Relaxed structures: BaTiO3/YSc0.5In0.5O3 on Ba0.5Sr0.5TiO3(001)

Each layer is strained to the substrate's lattice, and an alloy is one ordered cell. In a superlattice, the layers' middles were held while the interfaces relaxed.

A superlattice of the two layers (Ba11In6O72Sc7Ti11Y13), relaxed in r2SCAN:
120
Lattice="5.586 0 0 0 5.586 0 0.0612 0 48.339" pbc="T T T"
O 3.953 1.073 0.059
O 4.532 3.944 0.06
O 0.093 0.006 1.939
Ba 5.584 2.737 2.045
Ba 2.777 5.535 2.045
O 2.717 2.797 2.07
O 4.186 1.417 4.002
Ti 2.782 2.701 4.001
O 4.199 4.223 4
Ti 0.006 5.498 4.04
O 1.412 1.397 4.056
O 1.368 4.201 4.053
O 5.575 5.584 6.031
O 2.801 2.795 6.063
Ba 5.583 2.773 6.052
Ba 2.794 5.566 6.052
Ti 5.586 0 8.055
O 1.396 1.397 8.054
O 4.189 1.396 8.055
Ti 2.793 2.793 8.055
O 1.397 4.19 8.054
O 4.19 4.189 8.055
Ba 2.793 0 10.069
O 5.586 0 10.069
O 2.793 2.793 10.069
Ba 5.586 2.793 10.069
Ti 5.586 0 12.082
O 1.396 1.397 12.083
O 4.189 1.396 12.082
Ti 2.793 2.793 12.082
O 1.397 4.19 12.083
O 4.19 4.189 12.082
Ba 2.793 0 14.096
O 5.586 0 14.096
O 2.793 2.793 14.096
Ba 5.586 2.793 14.096
Ti 5.584 0.069 16.117
O 1.385 1.358 16.095
O 4.199 1.363 16.134
Ti 2.778 2.866 16.114
O 1.396 4.15 16.087
O 4.172 4.152 16.128
Ba 2.768 0.03 18.101
O 2.709 2.796 18.121
Ba 5.583 2.815 18.1
O 0.053 5.56 18.118
O 4.157 1.336 19.978
O 4.228 4.134 20.025
Ti 5.503 0.101 20.168
Ti 2.835 2.918 20.165
O 1.378 1.341 20.313
O 1.527 4.282 20.379
Y 2.743 0.291 22.034
O 3.078 2.561 22.003
O 5.053 0.015 22.062
Ba 0.049 2.907 22.141
O 1.978 4.539 23.623
O 1.397 1.525 23.712
Sc 2.837 2.777 24.209
In 0.174 5.517 24.222
O 4.085 1.177 24.725
O 4.581 3.865 24.707
O 2.094 3.15 26.126
Y 3.002 5.296 26.098
Y 5.528 2.451 26.197
O 0.855 0.325 26.277
O 3.955 1.086 27.587
O 4.542 3.921 27.567
In 2.831 2.804 28.191
Sc 0.043 5.578 28.201
O 1.097 1.687 28.79
O 1.686 4.488 28.805
Y 2.707 0.316 30.197
O 3.581 2.445 30.244
Y 0.143 3.115 30.229
O 4.844 5.243 30.168
O 1.754 4.479 31.622
O 1.127 1.73 31.669
In 5.61 0 32.223
Sc 2.817 2.793 32.223
O 3.879 1.107 32.824
O 4.506 3.856 32.777
Y 5.508 2.475 34.219
O 2.063 3.137 34.197
O 0.786 0.344 34.278
Y 2.927 5.268 34.256
O 3.93 1.063 35.698
O 4.556 3.9 35.651
Sc 5.619 0 36.252
In 2.826 2.793 36.252
O 1.722 4.523 36.806
O 1.096 1.686 36.853
Y 2.725 0.318 38.248
O 4.866 5.242 38.226
O 3.588 2.449 38.307
Y 0.144 3.111 38.285
O 1.153 1.733 39.72
O 1.764 4.48 39.671
In 5.636 0.012 40.285
Sc 2.829 2.806 40.278
O 3.911 1.132 40.885
O 4.51 3.884 40.851
O 2.064 3.167 42.248
O 0.831 0.376 42.338
Y 5.501 2.493 42.289
Y 2.973 5.29 42.321
O 3.977 1.106 43.736
O 4.571 3.937 43.725
Sc 0.086 0.027 44.305
In 2.807 2.81 44.274
O 1.756 4.555 44.9
O 1.11 1.711 44.951
O 3.517 2.53 46.285
O 4.999 5.352 46.298
Y 2.743 0.336 46.372
Y 0.109 3.125 46.388
O 1.631 4.449 47.834
O 1.188 1.562 47.865
Ti 5.517 0.028 48.249
Sc 2.896 2.85 48.243
